Relaxed point defects in Sr3Pd4H12 (Im-3m)

Each is one defect in a periodic cell, named by the atoms that it adds and removes. Nearby atoms may have rearranged, and its site needn't be the most stable one. Unless it was free, the lattice is the bulk crystal's, which may come from another functional.

One interstitial He atom (H48HePd16Sr12), relaxed in r2SCAN with the lattice free:
77
Lattice="-7.4873 -7.4873 0 0 7.4873 7.4873 -7.4873 0 -7.4873" pbc="T T T"
Pd -13.13 -5.62 -5.607
Pd -9.386 -1.876 -5.607
H -7.516 -1.895 -5.588
H -5.624 -0.002 -5.588
Sr -7.515 -3.748 -3.735
H -9.366 -1.855 -3.735
H -5.67 -1.849 -3.735
Sr -7.514 -0.004 -3.735
Sr -3.771 -0.004 -3.735
H -9.359 1.84 -3.735
H -5.663 1.847 -3.735
Pd -9.386 -5.62 -1.863
H -7.516 -5.601 -1.882
Pd -13.13 -1.876 -1.863
Pd -9.386 -1.876 -1.863
H -7.516 -1.895 -1.882
Pd -5.648 -1.871 -1.858
H -9.405 -0.006 -1.882
H -5.624 -0.002 -1.882
H -1.918 -0.002 -1.882
Pd -9.381 1.862 -1.858
H -7.512 1.886 -1.882
Pd -5.643 1.868 -1.863
H -9.366 -3.748 -1.843
H -5.67 -3.748 -1.836
H -11.258 -1.855 -1.843
H -3.771 -1.849 -1.836
H -11.258 1.84 -1.836
H -3.771 1.847 -1.843
H -9.359 3.74 -1.836
H -5.663 3.74 -1.843
H -5.624 -5.601 0.01
Sr -7.514 -3.748 0.008
Sr -3.771 -3.748 0.009
H -9.405 -1.895 0.007
H -5.624 -1.895 0.01
H -1.918 -1.895 0.01
Sr -11.258 -0.004 0.008
Sr -3.771 -0.004 0.008
H -9.405 1.886 0.01
H -5.624 1.886 0.007
H -1.918 1.886 0.007
Sr -7.514 3.74 0.008
Sr -3.771 3.74 0.008
H -5.624 5.593 0.007
H -9.359 -3.748 1.853
H -5.663 -3.748 1.86
Pd -9.381 -1.871 1.875
H -7.512 -1.895 1.899
Pd -5.643 -1.876 1.88
H -3.771 -1.855 1.86
H -11.258 -1.849 1.853
H -9.405 -0.002 1.899
H -5.624 -0.006 1.899
H -1.918 -0.006 1.899
H -11.258 1.847 1.86
H -3.771 1.84 1.853
Pd -9.386 1.868 1.88
H -7.516 1.886 1.899
Pd -5.648 1.862 1.875
Pd -1.894 1.862 1.875
H -0.025 1.886 1.899
H -9.366 3.74 1.86
H -5.67 3.74 1.853
Pd -5.648 5.617 1.875
H -5.663 -1.855 3.752
H -9.359 -1.849 3.752
Sr -7.514 -0.004 3.752
Sr -3.771 -0.004 3.752
H -9.366 1.847 3.752
H -5.67 1.84 3.752
He -3.771 3.74 3.752
Sr -0.027 3.74 3.752
H -5.624 -0.006 5.605
Pd -5.648 1.862 5.629
Pd -1.894 5.617 5.629
H -0.025 5.593 5.605
